Relaxed crystal structures

ZnMo2S7 (P-421m), relaxed in r2SCAN+rVV10:
{"group": "P-42_1m", "cell": {"a": 9.681, "c": 5.945}, "sites": [["Zn", "2a", 0, 0, 0], ["Mo", "4e", 0.1527, 0.3473, 0.8638], ["S", "2c", 0.5, 0, 0.2991], ["S", "4e", 0.151, 0.349, 0.2166], ["S", "8f", 0.1039, 0.141, 0.7334]]}

MgMo2S7 (P-421m), relaxed in r2SCAN+rVV10:
{"group": "P-42_1m", "cell": {"a": 9.706, "c": 6.073}, "sites": [["Mg", "2a", 0, 0, 0], ["Mo", "4e", 0.1524, 0.3476, 0.844], ["S", "2c", 0.5, 0, 0.314], ["S", "4e", 0.1524, 0.3476, 0.1908], ["S", "8f", 0.1023, 0.1441, 0.7118]]}

MoBS3 (P-3m1), relaxed in r2SCAN+rVV10:
{"group": "P-3m1", "cell": {"a": 3.127, "c": 19.786}, "sites": [["B", "2c", 0, 0, 0.0428], ["S", "2d", "1/3", "2/3", 0.0842], ["S", "2c", 0, 0, 0.2485], ["Mo", "2d", "1/3", "2/3", 0.3279], ["S", "2c", 0, 0, 0.4073]]}

MoS3 (P21/m), relaxed in r2SCAN+rVV10:
{"group": "P2_1/m", "cell": {"a": 6.584, "b": 3.284, "c": 7.667, "beta": 97.1}, "sites": [["Mo", "2e", 0.1942, 0.25, 0.6413], ["S", "2e", 0.8173, 0.25, 0.5976], ["S", "2e", 0.558, 0.25, 0.2165], ["S", "2e", 0.8317, 0.25, 0.1152]]}

MoS3 (P21/m), no spin, relaxed in r2SCAN+rVV10:
{"group": "P2_1/m", "cell": {"a": 6.519, "b": 3.128, "c": 7.836, "beta": 101.25}, "sites": [["Mo", "2e", 0.1586, 0.25, 0.6306], ["S", "2e", 0.7925, 0.25, 0.5997], ["S", "2e", 0.5747, 0.25, 0.2111], ["S", "2e", 0.8436, 0.25, 0.1152]]}

WMo2S6 (Cmcm), relaxed in r2SCAN+rVV10:
{"group": "Cmcm", "cell": {"a": 9.52, "b": 5.496, "c": 12.448}, "sites": [["W", "4c", 0, 0.3333, 0.25], ["Mo", "8g", 0.3333, 0.3333, 0.25], ["S", "8f", 0, 0.3342, 0.6249], ["S", "16h", 0.3338, 0.3329, 0.6249]]}

ZnMo3S4 (P1), relaxed in r2SCAN+rVV10:
{"group": "P1", "cell": {"a": 6.58, "b": 6.57, "c": 6.571, "alpha": 95.5, "beta": 94.67, "gamma": 96.47}, "sites": [["Mo", "1a", 0.411, 0.544, 0.23], ["Mo", "1a", 0.2321, 0.4114, 0.5443], ["Mo", "1a", 0.5495, 0.2378, 0.4115], ["Mo", "1a", 0.5952, 0.4665, 0.7686], ["Mo", "1a", 0.777, 0.5969, 0.4536], ["Mo", "1a", 0.4626, 0.773, 0.5902], ["S", "1a", 0.7259, 0.383, 0.1267], ["S", "1a", 0.1397, 0.7182, 0.3748], ["S", "1a", 0.3765, 0.1357, 0.7164], ["S", "1a", 0.2813, 0.6201, 0.8731], ["S", "1a", 0.8708, 0.2935, 0.6255], ["S", "1a", 0.6342, 0.8804, 0.2769], ["S", "1a", 0.1983, 0.2081, 0.2008], ["S", "1a", 0.7994, 0.804, 0.7917], ["Zn", "1a", 0.3612, 0.9599, 0.0182], ["Zn", "1a", 0.8659, 0.0692, 0.0545]]}
